Relaxed structures from a DFT study of Ti substituting for Al at the (101)[010] symmetric tilt grain boundary in θ-CuAl2

They can include metastable forms and reference structures, such as a clean host or a free molecule. Learned potentials proposed many of the starting structures, and made any amorphous part.

A bicrystal and its third vector (Al111Cu56Ti), relaxed in r2SCAN:
168
Lattice="9.0021 -3.8423 -0.002 6.0014 7.6847 -0.0076 -0.0129 -0.0161 26.5019" pbc="T T T"
Cu 6.037 -1.511 0.004
Al 4.079 0.082 0.021
Al 10.08 0.082 0.013
Al 0.997 0.955 0.009
Al 7 0.956 -0.003
Cu 3.039 2.336 0.008
Cu 9.04 2.333 -0.001
Al 7.081 3.922 0.006
Al 13.078 3.919 -0.006
Al 3.994 4.804 0.004
Al 10 4.795 -0.001
Cu 6.039 6.175 0.008
Al 8.06 -1.414 1.558
Al 5.067 2.435 1.564
Al 11.066 2.433 1.563
Al 8.062 6.271 1.567
Cu 5.968 0.036 1.949
Cu 8.969 -3.808 1.954
Cu 11.97 0.041 1.953
Cu 8.969 3.88 1.955
Al 2.098 1.573 2.366
Al 8.097 1.572 2.361
Al 5.098 5.412 2.371
Al 11.101 5.412 2.361
Al 3.972 0.072 3.5
Al 9.973 0.069 3.489
Al 6.972 3.912 3.497
Al 12.971 3.91 3.496
Cu 9.005 -2.268 3.8
Cu 6.004 1.578 3.803
Cu 12.006 1.576 3.81
Cu 9.006 5.421 3.808
Al 6.961 -0.774 4.161
Al 3.97 3.074 4.165
Al 9.968 3.074 4.164
Al 6.968 6.917 4.169
Al 8.042 1.577 5.341
Al 2.054 1.584 5.362
Al 5.036 5.427 5.369
Al 11.047 5.418 5.36
Cu 3.013 -0.761 5.695
Cu 9.009 -0.77 5.677
Cu 6.007 3.079 5.695
Cu 12.003 3.074 5.696
Al 8.04 -3.102 6.039
Al 5.064 0.732 6.041
Al 11.054 0.73 6.039
Al 8.039 4.592 6.031
Al 6.971 -0.765 7.221
Al 3.974 3.082 7.233
Al 9.957 3.095 7.213
Al 6.974 6.933 7.23
Cu 9.019 0.752 7.535
Cu 3.026 0.738 7.567
Cu 5.989 4.606 7.564
Cu 12.009 4.575 7.579
Al 3.989 -1.598 7.904
Al 10.005 -1.598 7.872
Al 12.919 2.211 7.923
Al 6.976 2.255 7.878
Al 8.061 -3.09 9.086
Al 5.082 0.724 9.11
Al 8.036 4.619 9.064
Al 10.978 0.735 9.202
Cu 3.051 2.22 9.45
Cu 8.989 2.279 9.412
Cu 6.028 -1.613 9.483
Cu 5.976 6.098 9.451
Al 8.072 -0.094 9.701
Al 2.042 -0.088 9.765
Al 5.058 3.747 9.775
Al 11.011 3.733 9.792
Al 3.913 -1.586 10.903
Al 9.938 -1.586 10.857
Al 6.949 2.247 10.886
Al 12.863 2.206 10.923
Cu 6.137 -0.072 11.346
Cu 3.07 3.731 11.323
Cu 8.996 3.807 11.279
Cu 6.036 7.633 11.307
Al 6.885 -2.542 11.723
Al 3.991 1.379 11.7
Al 6.95 5.25 11.681
Ti 9.571 1.097 11.797
Al 10.856 3.64 13.091
Cu 8.937 -2.391 13.255
Al 5.005 -0.985 13.268
Al 10.976 -0.974 13.26
Al 1.916 -0.094 13.291
Cu 11.954 1.429 13.253
Cu 5.978 1.462 13.286
Al 14.027 2.796 13.257
Al 7.977 2.922 13.268
Al 4.947 3.715 13.252
Cu 8.971 5.343 13.264
Al 7.891 -0.187 13.595
Al 6.871 -2.557 14.828
Al 3.914 1.361 14.847
Al 9.938 1.389 14.764
Al 6.945 5.226 14.833
Cu 3.041 3.74 15.235
Cu 9.024 3.801 15.227
Cu 6.008 7.589 15.226
Cu 5.991 -0.085 15.252
Al 3.9 -1.603 15.637
Al 9.92 -1.649 15.622
Al 6.892 2.243 15.619
Al 12.895 2.209 15.615
Al 8.03 -0.129 16.726
Al 2.016 -0.117 16.763
Al 5.027 3.718 16.762
Al 11.021 3.721 16.751
Cu 8.993 2.21 17.026
Cu 5.992 -1.636 17.079
Cu 2.994 2.211 17.091
Cu 5.984 6.057 17.078
Al 8.021 -3.124 17.429
Al 11.02 0.715 17.4
Al 8.023 4.568 17.435
Al 5.027 0.718 17.455
Al 3.947 -1.637 18.632
Al 9.954 -1.631 18.611
Al 6.957 2.22 18.608
Al 12.934 2.208 18.606
Cu 8.981 0.71 18.925
Cu 2.982 0.708 18.964
Cu 5.974 4.558 18.953
Cu 11.983 4.553 18.95
Al 6.94 -0.789 19.285
Al 3.942 3.048 19.301
Al 9.94 3.046 19.272
Al 6.944 6.894 19.291
Al 8.014 -3.139 20.483
Al 5.02 0.703 20.487
Al 11.013 0.705 20.47
Al 8.021 4.542 20.471
Cu 2.976 -0.803 20.83
Cu 8.979 -0.8 20.808
Cu 5.981 3.043 20.819
Cu 11.976 3.04 20.816
Al 8.02 1.545 21.139
Al 2.016 1.544 21.162
Al 5.017 5.39 21.152
Al 11.018 5.385 21.153
Al 6.936 -0.806 22.335
Al 3.939 3.036 22.344
Al 9.938 3.036 22.339
Al 6.932 6.875 22.342
Cu 8.973 -2.298 22.697
Cu 5.978 1.543 22.701
Cu 11.977 1.539 22.695
Cu 8.973 5.384 22.703
Al 3.943 0.035 23.018
Al 9.941 0.038 23.005
Al 6.939 3.877 23.015
Al 12.941 3.874 23.014
Al 2.07 1.539 24.149
Al 8.071 1.539 24.137
Al 5.066 5.381 24.146
Al 11.074 5.378 24.139
Cu 11.94 0.004 24.55
Cu 14.945 3.845 24.542
Cu 5.941 0.002 24.55
Cu 8.941 3.845 24.55
Al 8.036 -1.446 24.942
Al 5.039 2.402 24.944
Al 11.037 2.397 24.94
Al 8.036 6.242 24.945
